Relaxed structures from a DFT study of interstitial H in a stack of amorphous Al2O3 between Mo(110) electrodes with 6.2 more O per nm²

They can include metastable forms and reference structures, such as a clean host or a free molecule. Learned potentials proposed many of the starting structures, and made any amorphous part.

A periodic cell (Al66HMo80O113), relaxed in HSE06:
260
Lattice="10.3305 0 0 -0.961 10.8722 0 -0.2995 -0.2662 28.168" pbc="T T T"
Mo 1.607 2.476 0.044
Mo 6.503 3.825 0.016
Mo 0.963 7.814 0.027
Mo 6.901 1.166 0.142
Mo 4.247 1.703 0.128
Mo 9.394 2.978 0.053
Mo 1.039 5.303 0.132
Mo 8.806 5.864 0.057
Mo 3.446 9.942 0.1
Mo 0.82 10.641 0.135
Mo 3.593 7.26 0.211
Mo -0.444 9.598 2.148
Mo 2.944 0.736 2.215
Mo 7.935 2.042 2.223
Mo 2.683 3.456 2.182
Mo 7.685 4.829 2.198
Mo 5.061 5.454 2.244
Mo 2.422 6.162 2.228
Mo -0.227 6.912 2.249
Mo 7.448 7.548 2.192
Mo 4.829 8.189 2.211
Mo 7.262 10.197 2.155
Mo 0.29 1.421 2.266
Mo 5.316 2.756 2.25
Mo -0.008 4.104 2.258
Mo 2.143 8.896 2.283
Mo 4.613 10.843 2.26
Mo 9.398 0.399 4.41
Mo 1.484 2.433 4.438
Mo 9.163 3.15 4.448
Mo 3.888 4.468 4.426
Mo 6.282 6.516 4.412
Mo 0.986 7.89 4.412
Mo 8.654 8.577 4.442
Mo 6.805 1.077 4.46
Mo 4.138 1.734 4.469
Mo 6.537 3.765 4.453
Mo 1.225 5.189 4.455
Mo 8.909 5.842 4.467
Mo 3.634 7.197 4.45
Mo 6.037 9.239 4.463
Mo 3.423 9.898 4.454
Mo 0.742 10.581 4.46
Mo 0.273 1.443 6.642
Mo 2.672 3.435 6.618
Mo 5.051 5.444 6.608
Mo 2.405 6.15 6.633
Mo 7.465 7.579 6.602
Mo -0.471 9.606 6.621
Mo 2.97 0.722 6.664
Mo 7.967 2.039 6.685
Mo 5.365 2.709 6.677
Mo 0.003 4.131 6.685
Mo 7.689 4.831 6.669
Mo -0.264 6.88 6.705
Mo 4.848 8.149 6.689
Mo 2.189 8.85 6.706
Mo 7.212 10.26 6.712
Mo 5.606 -0.059 6.778
Mo 8.762 5.971 8.716
Mo 9.659 0.553 8.84
Mo 4.152 1.648 8.815
Mo 3.858 4.289 8.823
Mo 1.319 5.168 8.822
Mo 6.079 6.243 8.761
Mo 0.969 8.017 8.789
Mo 0.905 10.612 8.85
Mo 1.554 2.422 8.86
Mo 9.186 3.351 8.875
Mo 6.617 3.576 8.904
Mo 6.028 8.794 8.927
Mo 8.669 8.852 8.879
Mo 3.52 9.718 8.92
Mo 3.55 7.126 9.043
Mo 6.865 1.151 9.112
O 7.465 7.344 9.997
O -0.345 5.008 10.075
O 7.308 10.194 10.064
O 5.057 0.372 10.162
O -0.081 2.18 10.226
O 2.27 3.899 10.203
O 4.585 5.674 10.196
O 1.674 6.692 10.209
O 2.629 1.374 10.296
O 4.434 8.473 10.489
O 6.46 4.06 10.943
Al 0.01 9.841 11.244
Al 0.116 6.45 11.298
O 7.388 1.315 11.413
Al 2.768 2.887 11.591
Al 4.069 0.236 11.658
Al 5.223 5.043 11.786
Al 7.47 7.146 11.773
Al 7.305 10.66 11.889
Al -0.081 2.051 11.999
Al 7.289 2.946 12.03
O 0.26 8.172 11.994
O 10.077 0.232 12.094
O 8.822 6.116 12.105
O 1.618 10.22 12.085
O 4.125 1.92 12.214
O 5.802 6.681 12.278
O 7.523 8.798 12.347
Al 4.643 8.175 12.426
O 8.987 3.243 12.505
O 3.64 4.442 12.546
O 4.126 9.976 12.627
O 0.823 5.508 12.665
O 1.434 2.605 12.795
O 3.048 7.318 12.824
Al 1.759 8.602 12.841
O 6.083 3.768 13.308
Al 9.526 4.814 13.321
Al 2.47 5.638 13.282
Al 4.669 2.659 13.7
O 6.734 10.707 13.688
H -0.789 10.246 13.867
Al 7.44 9.139 14.099
Al 4.956 10.527 14.141
O 5.383 8.604 14.216
O 5.647 1.4 14.383
O 8.167 5.307 14.425
O 9.235 9.582 14.498
O 1.594 8.761 14.553
Al 1.712 3.136 14.69
O 0.052 3.95 14.719
O 3.358 2.437 14.874
Al 6.767 4.281 14.911
O 2.22 5.019 14.946
O 7.487 7.852 15.277
O 7.971 3.017 15.453
O -0.151 6.922 15.464
O 3.737 10.447 15.548
Al 0.083 8.708 15.6
O 5.886 5.786 15.661
Al 8.471 6.464 15.671
Al 5.659 7.646 15.774
Al 2.809 9.037 15.846
Al 4.692 1.455 15.989
O 5.545 3.349 16.128
Al 0.854 5.55 16.094
O 0.96 2.268 16.211
Al 9.605 3.118 16.216
O 3.878 7.7 16.302
Al 7.11 2.599 16.94
O 1.398 9.26 16.864
O 6.164 1.097 17.128
O -0.436 4.685 17.085
O 6.346 9.108 17.076
O 9.284 9.074 17.103
Al 5.581 4.908 17.23
O 1.747 6.351 17.444
O 8.136 6.583 17.385
O 3.476 1.343 17.479
O 8.773 2.107 17.604
Al 1.742 1.697 17.67
Al 7.811 8.303 17.66
O 7.119 4.195 17.833
Al 3.578 6.699 17.765
O 3.894 4.821 17.947
Al 5.708 10.491 17.962
O 5.45 6.655 18.06
Al 0.282 9.543 18.133
Al 8.689 5.18 18.496
O 4.191 9.909 18.639
O 1.15 0.33 18.651
Al 4.164 0.483 18.871
O 1.694 2.978 18.938
Al 1.148 6.779 19.079
O 7.575 0.33 19.341
Al 8.498 1.943 19.345
Al 2.987 4.154 19.266
O 2.978 7.574 19.278
O -0.489 6.264 19.491
O 7.604 8.158 19.474
O 0.332 8.454 19.489
Al 6.289 6.839 19.603
O 9.266 3.752 19.704
O 7.478 5.635 19.924
O 2.136 10.336 19.9
O 5.109 1.349 19.999
O 2.075 5.472 20.048
Al 0.462 3.066 20.212
Al 3.375 9.101 20.188
O 7.17 2.727 20.315
O -0.32 1.439 20.378
Al 9.173 7.736 20.356
Al 1.488 -0.031 20.518
O 3.807 3.5 20.677
O 4.959 6.625 20.749
Al 6.481 0.401 20.824
Al 7.737 4.286 20.97
Al 3.186 6.551 20.971
Al 5.46 2.799 21.055
O 4.746 9.66 21.196
O -0.803 9.882 21.337
O 2.633 8.093 21.7
O 2.071 0.892 21.849
O 1.102 3.563 21.816
Al 9.485 0.502 21.883
O 6.113 4.38 21.878
O 6.917 10.572 21.961
O 6.024 1.534 22.237
Al 2.898 3.796 22.226
O 9.061 7.531 22.171
O 8.874 4.72 22.307
O 3.453 5.486 22.412
O 8.891 2.135 22.488
Al 5.315 5.904 22.452
Al 5.861 9.21 22.501
O 6.217 7.498 22.735
Al -0.359 3.47 22.852
Al -0.982 9.174 23.115
Al 3.026 0.915 23.271
Al 7.347 1.964 23.268
O 3.668 2.623 23.292
Al 8.911 6.154 23.31
Al 2.206 8.54 23.357
O -0.124 0.155 23.515
O 2.829 10.177 23.701
O 0.503 8.564 23.876
O 5.364 9.267 24.217
O 7.028 3.326 24.343
O 0.011 5.804 24.323
O 5.121 5.842 24.343
O 7.931 9.011 24.328
O 0.144 3.041 24.44
O 7.59 6.157 24.462
O 7.38 0.88 24.65
O 2.501 7.309 24.621
Al 6.62 7.728 24.589
Al 0.474 1.274 24.783
O 2.203 1.327 24.802
O 2.554 4.345 24.928
Al 4.125 10.295 24.985
Al 6.44 4.829 25.116
Al 3.48 5.879 25.08
Al 3.515 2.695 25.219
Al 0.676 7.287 25.241
O 4.829 1.17 25.297
Al 7.517 10.519 25.269
Al 0.809 4.477 25.396
Al 6.289 2.159 25.542
O 5.121 3.586 25.89
O 9.898 0.432 26.026
O 1.177 6.005 26.495
O 6.584 7.775 26.48
O -0.385 8.105 26.495
O 4.132 9.51 26.543
O 4.066 5.936 26.787
O 0.323 3.511 26.893
O 7.033 5.034 26.86
O 6.763 10.441 26.948
O 7.322 2.343 26.971
O 2.938 2.665 27.005
Mo 8.379 7.949 27.917
Mo 5.868 6.418 27.996
Mo 5.669 8.964 28.003
Mo 9.359 0.315 28.094
Mo 3.824 4.288 28.148

A periodic cell (Al66HMo80O113), relaxed in HSE06:
260
Lattice="10.3305 0 0 -0.961 10.8722 0 -0.2995 -0.2662 28.168" pbc="T T T"
Mo 1.636 2.418 0.037
Mo 6.535 3.79 0.033
Mo 0.988 7.757 0.028
Mo 6.92 1.111 0.143
Mo 4.271 1.642 0.113
Mo 9.423 2.922 0.055
Mo 1.064 5.252 0.134
Mo 8.832 5.81 0.052
Mo 3.464 9.87 0.095
Mo 0.84 10.575 0.137
Mo 3.623 7.204 0.213
Mo -0.424 9.531 2.144
Mo 2.969 0.667 2.211
Mo 7.955 1.972 2.225
Mo 2.709 3.38 2.172
Mo 7.711 4.753 2.199
Mo 5.083 5.384 2.243
Mo 2.457 6.086 2.222
Mo -0.2 6.839 2.249
Mo 7.474 7.482 2.19
Mo 4.856 8.124 2.211
Mo 7.284 10.128 2.151
Mo 0.312 1.352 2.264
Mo 5.334 2.688 2.252
Mo 0.02 4.03 2.254
Mo 2.169 8.822 2.289
Mo 4.632 10.777 2.256
Mo 9.42 0.325 4.407
Mo 1.51 2.354 4.444
Mo 3.917 4.395 4.435
Mo 6.308 6.446 4.412
Mo 1.022 7.806 4.399
Mo 8.684 8.496 4.434
Mo 0.769 10.502 4.45
Mo 6.826 1.004 4.467
Mo 4.159 1.666 4.457
Mo 9.187 3.067 4.452
Mo 6.555 3.698 4.453
Mo 1.263 5.099 4.452
Mo 8.937 5.761 4.46
Mo 3.669 7.117 4.455
Mo 6.065 9.168 4.458
Mo 3.45 9.829 4.457
Mo 0.29 1.333 6.644
Mo 2.697 3.344 6.64
Mo 5.087 5.378 6.63
Mo 2.449 6.053 6.641
Mo 7.506 7.495 6.603
Mo -0.42 9.507 6.581
Mo 2.981 0.618 6.693
Mo 7.981 1.969 6.692
Mo 5.379 2.647 6.679
Mo 0.035 4.034 6.684
Mo 7.71 4.746 6.653
Mo -0.213 6.766 6.684
Mo 4.882 8.087 6.693
Mo 2.236 8.767 6.693
Mo 7.255 10.173 6.716
Mo 4.664 10.765 6.769
Mo 8.858 5.846 8.723
Mo 9.619 0.346 8.827
Mo 4.18 1.59 8.827
Mo 9.209 3.198 8.83
Mo 3.907 4.235 8.844
Mo 1.329 5.037 8.831
Mo 6.153 6.209 8.787
Mo 1.008 7.884 8.758
Mo 8.822 8.551 8.817
Mo 0.872 10.465 8.817
Mo 1.552 2.296 8.851
Mo 6.615 3.566 8.881
Mo 6.078 8.81 8.928
Mo 3.554 9.669 8.932
Mo 3.599 7.077 9.028
Mo 6.805 1.069 9.12
O -0.105 1.974 10.008
O 7.447 7.444 10.016
O 2.6 1.04 10.121
O -0.313 4.848 10.051
O 6.975 10.398 10.126
O 4.977 0.325 10.225
O 2.281 3.776 10.228
O 4.591 5.673 10.208
O 1.733 6.601 10.185
O 4.51 8.472 10.47
O 6.533 4.249 10.91
Al 0.239 6.547 11.337
O 7.207 1.55 11.439
Al 3.658 0.369 11.564
Al 8.116 0.09 11.828
Al 5.263 5.15 11.816
Al 7.585 7.237 11.786
Al 2.623 3.259 11.859
Al 7.327 3.156 12.031
O 8.919 6.169 12.043
O 3.911 2.062 12.135
O 0.444 8.195 12.069
O 9.845 0.44 12.187
O 5.895 6.8 12.261
O 8.052 8.874 12.278
O 1.256 10.459 12.329
Al 4.59 8.162 12.373
Al -0.441 9.767 12.422
O 8.982 3.356 12.615
O 3.632 4.612 12.593
O 3.661 9.926 12.588
O 0.88 5.508 12.661
O 3.05 7.33 12.699
Al 1.985 8.842 12.807
Al -0.208 2.005 13.025
O 1.418 2.768 13.044
O 6.038 3.858 13.277
Al 9.558 4.938 13.346
Al 2.466 5.799 13.372
O 6.539 10.526 13.483
Al 4.67 2.653 13.623
Al 7.755 9.332 14
Al 4.753 10.466 14.047
O 5.036 8.599 14.136
O -0.833 9.615 14.24
O 5.622 1.375 14.265
O 8.121 5.437 14.353
O 1.727 8.671 14.527
H 9.885 1.594 14.551
Al 1.793 3.3 14.839
O 0.082 4.187 14.825
O 3.428 2.531 14.887
Al 6.749 4.386 14.899
O 2.268 5.154 15.018
O 7.396 7.995 15.043
O -0.204 6.995 15.428
O 7.974 3.175 15.46
Al 0.151 8.761 15.463
Al 8.385 6.631 15.583
Al 5.617 7.759 15.65
O 3.694 10.518 15.554
O 5.899 5.897 15.662
Al 2.831 9.061 15.851
Al 4.712 1.52 15.959
O 5.567 3.431 16.104
Al 0.783 5.625 16.108
Al 9.623 3.201 16.223
O 1.056 2.498 16.327
O 3.902 7.761 16.355
O 1.364 9.339 16.784
Al 7.118 2.702 16.929
O 6.344 9.155 17.01
O 9.218 9.167 17.001
O 6.195 1.168 17.069
O -0.456 4.764 17.158
Al 5.581 4.995 17.24
O 8.088 6.695 17.311
O 1.716 6.449 17.444
O 3.515 1.408 17.484
O 8.774 2.179 17.586
Al 1.795 1.775 17.72
Al 7.788 8.389 17.681
Al 3.57 6.737 17.774
O 7.106 4.275 17.855
O 3.866 4.862 17.932
Al 5.722 10.551 17.901
Al 0.214 9.631 18.011
O 5.426 6.675 18.123
Al 8.688 5.292 18.49
O 1.182 0.375 18.641
O 4.228 9.954 18.606
Al 4.202 0.529 18.857
O 1.722 3.011 19.005
Al 1.149 6.876 19.08
O 7.58 0.367 19.303
Al 8.495 1.986 19.321
Al 2.988 4.213 19.283
O 2.968 7.621 19.286
O -0.512 6.456 19.479
O 7.577 8.241 19.483
O 0.336 8.657 19.467
Al 6.282 6.888 19.631
O 9.288 3.843 19.725
O 7.491 5.704 19.932
O 2.224 10.383 19.906
O 5.146 1.395 19.982
O 2.058 5.529 20.057
Al 0.451 3.075 20.223
Al 3.425 9.133 20.16
O 7.195 2.772 20.308
O 9.955 1.471 20.354
Al 9.169 7.931 20.397
Al 0.57 10.66 20.464
O 3.832 3.548 20.682
Al 6.503 0.423 20.802
O 4.944 6.667 20.776
Al 7.775 4.332 20.945
Al 5.492 2.837 21.042
Al 3.173 6.581 20.995
O 4.775 9.676 21.184
O -0.867 9.813 21.303
O 2.619 8.122 21.708
O 1.986 0.747 21.842
O 1.119 3.545 21.83
Al 9.509 0.505 21.855
O 6.138 4.414 21.873
O 6.927 10.591 21.956
O 6.045 1.559 22.22
Al 2.91 3.804 22.227
O 9.061 7.542 22.203
O 8.889 4.72 22.317
O 3.453 5.499 22.436
Al 5.326 5.921 22.447
O 8.919 2.123 22.513
Al 5.875 9.227 22.5
O 6.234 7.512 22.739
Al -0.347 3.469 22.858
Al 2.973 0.874 23.235
Al -0.995 9.161 23.15
Al 7.364 1.956 23.263
O 3.639 2.575 23.263
Al 8.924 6.151 23.316
Al 2.206 8.539 23.369
O -0.124 0.126 23.499
O 2.831 10.173 23.709
O 0.505 8.559 23.899
O 5.371 9.272 24.218
O 7.03 3.314 24.347
O 0.023 5.788 24.335
O 5.141 5.851 24.345
O 0.146 3.029 24.448
O 7.928 8.998 24.356
O 7.603 6.146 24.468
O 7.365 0.869 24.649
O 2.507 7.295 24.627
Al 6.621 7.708 24.587
Al 0.458 1.255 24.769
O 2.188 1.296 24.788
O 2.566 4.318 24.919
Al 4.126 10.29 24.984
Al 6.452 4.819 25.11
Al 3.49 5.857 25.062
Al 3.511 2.65 25.199
Al 0.693 7.264 25.246
O 4.825 1.158 25.329
Al 7.495 10.505 25.27
Al 0.822 4.451 25.399
Al 6.29 2.15 25.541
O 5.11 3.574 25.883
O 9.878 0.424 26.014
O 1.197 5.971 26.504
O 6.594 7.734 26.485
O -0.362 8.076 26.51
O 4.146 9.493 26.541
O 4.079 5.899 26.775
O 0.35 3.465 26.897
O 7.055 4.986 26.858
O 7.325 2.3 26.976
O 2.953 2.613 26.995
O 6.768 10.401 26.953
Mo 8.402 7.895 27.919
Mo 5.89 6.37 27.991
Mo 5.685 8.918 28.004
Mo 9.381 0.262 28.085
Mo 3.877 4.226 28.096

A periodic cell (Al66HMo80O113), relaxed in HSE06:
260
Lattice="10.3305 0 0 -0.961 10.8722 0 -0.2995 -0.2662 28.168" pbc="T T T"
Mo 1.606 2.455 0.04
Mo 6.504 3.812 0.015
Mo 0.964 7.796 0.03
Mo 6.901 1.147 0.14
Mo 4.248 1.68 0.114
Mo 9.395 2.961 0.05
Mo 1.03 5.284 0.13
Mo 8.812 5.846 0.061
Mo 3.443 9.919 0.098
Mo 0.816 10.619 0.126
Mo 3.598 7.243 0.206
Mo -0.446 9.58 2.144
Mo 2.944 0.715 2.206
Mo 7.933 2.022 2.219
Mo 5.315 2.735 2.245
Mo 2.685 3.431 2.171
Mo 7.684 4.808 2.198
Mo 5.061 5.43 2.234
Mo 2.425 6.137 2.219
Mo -0.228 6.892 2.246
Mo 7.447 7.53 2.189
Mo 4.829 8.167 2.207
Mo 7.261 10.176 2.15
Mo 0.29 1.401 2.261
Mo -0.009 4.08 2.254
Mo 2.142 8.874 2.276
Mo 4.612 10.823 2.254
Mo 9.394 0.38 4.405
Mo 1.483 2.413 4.429
Mo 9.159 3.128 4.444
Mo 6.535 3.742 4.447
Mo 3.895 4.446 4.418
Mo 1.226 5.164 4.445
Mo 6.283 6.492 4.411
Mo 3.638 7.17 4.437
Mo 0.985 7.866 4.401
Mo 8.651 8.557 4.435
Mo 3.421 9.877 4.446
Mo 0.739 10.561 4.449
Mo 6.804 1.055 4.458
Mo 4.138 1.713 4.456
Mo 8.906 5.817 4.458
Mo 6.036 9.217 4.458
Mo 2.964 0.704 6.648
Mo 0.263 1.423 6.632
Mo 2.67 3.413 6.611
Mo 5.05 5.418 6.608
Mo 2.413 6.116 6.611
Mo 7.463 7.55 6.596
Mo -0.476 9.587 6.607
Mo 7.967 2.011 6.692
Mo 5.365 2.689 6.671
Mo -0.001 4.103 6.676
Mo 7.693 4.803 6.667
Mo -0.271 6.851 6.684
Mo 4.849 8.125 6.681
Mo 2.2 8.825 6.665
Mo 7.215 10.23 6.711
Mo 4.65 10.788 6.773
Mo 8.757 5.945 8.707
Mo 0.99 7.955 8.719
Mo 4.154 1.63 8.796
Mo 3.871 4.274 8.814
Mo 1.318 5.14 8.801
Mo 6.104 6.227 8.766
Mo 0.908 10.61 8.789
Mo 9.668 0.533 8.866
Mo 1.544 2.398 8.858
Mo 9.179 3.317 8.877
Mo 6.61 3.568 8.899
Mo 6.034 8.78 8.92
Mo 8.666 8.846 8.887
Mo 3.504 9.695 8.894
Mo 3.556 7.104 9.021
Mo 6.882 1.102 9.105
O 7.455 7.363 10.007
O 5.057 0.348 10.125
O -0.344 4.977 10.065
O 7.226 10.27 10.082
O 2.282 3.877 10.185
O 4.58 5.674 10.184
O 1.686 6.65 10.169
O 2.642 1.356 10.262
O -0.091 2.146 10.257
O 4.4 8.463 10.425
O 6.413 4.057 10.931
Al 0.306 9.473 10.966
Al 0.13 6.368 11.289
O 7.293 1.341 11.462
Al 4.116 0.213 11.65
Al 2.774 2.878 11.59
Al 5.21 5.068 11.791
Al 7.484 7.2 11.799
Al 7.173 10.69 11.946
Al -0.109 2.194 12.036
O 0.34 8.038 12.008
O 1.699 10.095 11.994
Al 7.237 2.977 12.051
O 8.821 6.136 12.098
O 4.119 1.897 12.209
O 5.81 6.707 12.267
O 7.571 8.86 12.35
O 9.875 0.459 12.357
O 8.927 3.331 12.47
O 3.635 4.432 12.537
Al 4.627 8.157 12.5
O 4.214 9.997 12.578
O 0.815 5.437 12.653
O 1.446 2.627 12.783
O 3.043 7.255 12.774
Al 1.784 8.542 12.884
H -0.09 0.007 13.176
O 6.063 3.791 13.323
Al 9.499 4.837 13.345
Al 2.452 5.607 13.285
Al 4.665 2.643 13.701
O 6.704 10.63 13.779
Al 7.786 9.266 14.106
O 5.102 8.543 14.245
Al 4.94 10.475 14.185
O 5.638 1.385 14.383
O 8.159 5.346 14.441
O -0.893 9.703 14.397
O 1.694 8.693 14.575
Al 1.696 3.144 14.719
O 0.013 3.877 14.671
O 3.354 2.458 14.875
Al 6.758 4.316 14.932
O 2.168 5.035 14.964
O 7.439 7.911 15.15
O 7.96 3.049 15.46
O -0.155 6.98 15.459
Al 0.105 8.805 15.521
Al 8.451 6.563 15.635
O 3.734 10.471 15.598
O 5.889 5.822 15.684
Al 5.644 7.683 15.723
Al 2.846 9.03 15.881
Al 4.699 1.468 16.002
O 5.543 3.374 16.145
Al 0.857 5.641 16.137
O 0.97 2.302 16.246
Al 9.606 3.144 16.213
O 3.898 7.713 16.391
O 1.39 9.323 16.835
Al 7.11 2.629 16.948
O 6.173 1.122 17.143
O -0.419 4.721 17.075
O 6.349 9.108 17.073
O 9.252 9.115 17.094
Al 5.587 4.94 17.256
O 8.124 6.634 17.357
O 3.49 1.37 17.497
O 1.754 6.405 17.479
O 8.776 2.136 17.606
Al 1.756 1.713 17.689
Al 7.807 8.338 17.699
O 7.132 4.227 17.84
Al 3.6 6.71 17.817
O 3.885 4.832 17.959
Al 5.719 10.501 17.951
O 5.454 6.639 18.13
Al 0.259 9.573 18.09
Al 8.697 5.23 18.486
O 1.172 0.341 18.675
O 4.214 9.92 18.651
Al 4.188 0.499 18.873
O 1.701 2.991 18.958
Al 1.158 6.828 19.108
O 7.584 0.336 19.34
Al 8.499 1.953 19.339
Al 2.985 4.171 19.282
O 2.988 7.588 19.32
O -0.494 6.348 19.487
O 7.6 8.19 19.507
O 0.356 8.537 19.498
Al 6.298 6.855 19.644
O 9.283 3.795 19.708
O 7.494 5.657 19.933
O 2.188 10.361 19.93
O 5.132 1.369 20
O 2.074 5.492 20.072
Al 0.459 3.066 20.214
Al 3.404 9.116 20.198
O 7.19 2.741 20.32
O -0.349 1.456 20.376
Al 9.188 7.83 20.385
Al 1.518 -0.109 20.508
O 3.82 3.514 20.689
Al 6.494 0.408 20.824
O 4.962 6.641 20.788
Al 7.766 4.302 20.96
Al 3.188 6.562 21.001
Al 5.481 2.814 21.051
O 4.763 9.667 21.213
O -0.825 9.848 21.327
O 2.635 8.103 21.727
O 1.114 3.55 21.822
Al 9.497 0.504 21.874
O 2.028 0.836 21.863
O 6.133 4.39 21.883
O 6.926 10.58 21.972
O 6.033 1.545 22.238
Al 2.906 3.796 22.231
O 9.071 7.537 22.197
O 8.888 4.719 22.318
O 3.458 5.486 22.442
O 8.903 2.129 22.51
Al 5.329 5.905 22.462
Al 5.875 9.218 22.513
O 6.232 7.504 22.756
Al -0.347 3.466 22.853
Al -0.983 9.171 23.137
Al 3.003 0.9 23.267
Al 7.352 1.968 23.271
O 3.654 2.605 23.296
Al 8.922 6.152 23.318
Al 2.21 8.545 23.376
O -0.123 0.143 23.512
O 2.836 10.181 23.715
O 0.508 8.571 23.898
O 5.378 9.277 24.232
O 0.021 5.803 24.337
O 7.937 9.008 24.348
O 0.15 3.039 24.444
O 7.016 3.325 24.353
O 5.135 5.839 24.353
O 7.604 6.153 24.475
O 2.505 7.307 24.635
Al 6.632 7.723 24.597
O 7.367 0.882 24.655
Al 0.465 1.268 24.778
O 2.194 1.312 24.808
O 2.559 4.337 24.937
Al 4.131 10.3 24.99
Al 6.452 4.831 25.123
Al 3.486 5.872 25.067
Al 3.505 2.677 25.219
O 4.822 1.171 25.328
Al 0.683 7.284 25.25
Al 7.502 10.516 25.268
Al 0.813 4.471 25.399
Al 6.286 2.158 25.547
O 5.116 3.585 25.923
O 9.882 0.434 26.021
O 1.181 5.999 26.51
O 6.589 7.763 26.488
O -0.383 8.1 26.504
O 4.135 9.506 26.546
O 4.068 5.93 26.779
O 0.325 3.497 26.893
O 7.043 5.022 26.865
O 6.757 10.43 26.95
O 7.323 2.33 26.974
O 2.931 2.648 27.002
Mo 8.384 7.938 27.919
Mo 5.872 6.407 27.995
Mo 5.67 8.951 28.004
Mo 9.359 0.299 28.088
Mo 3.842 4.271 28.112
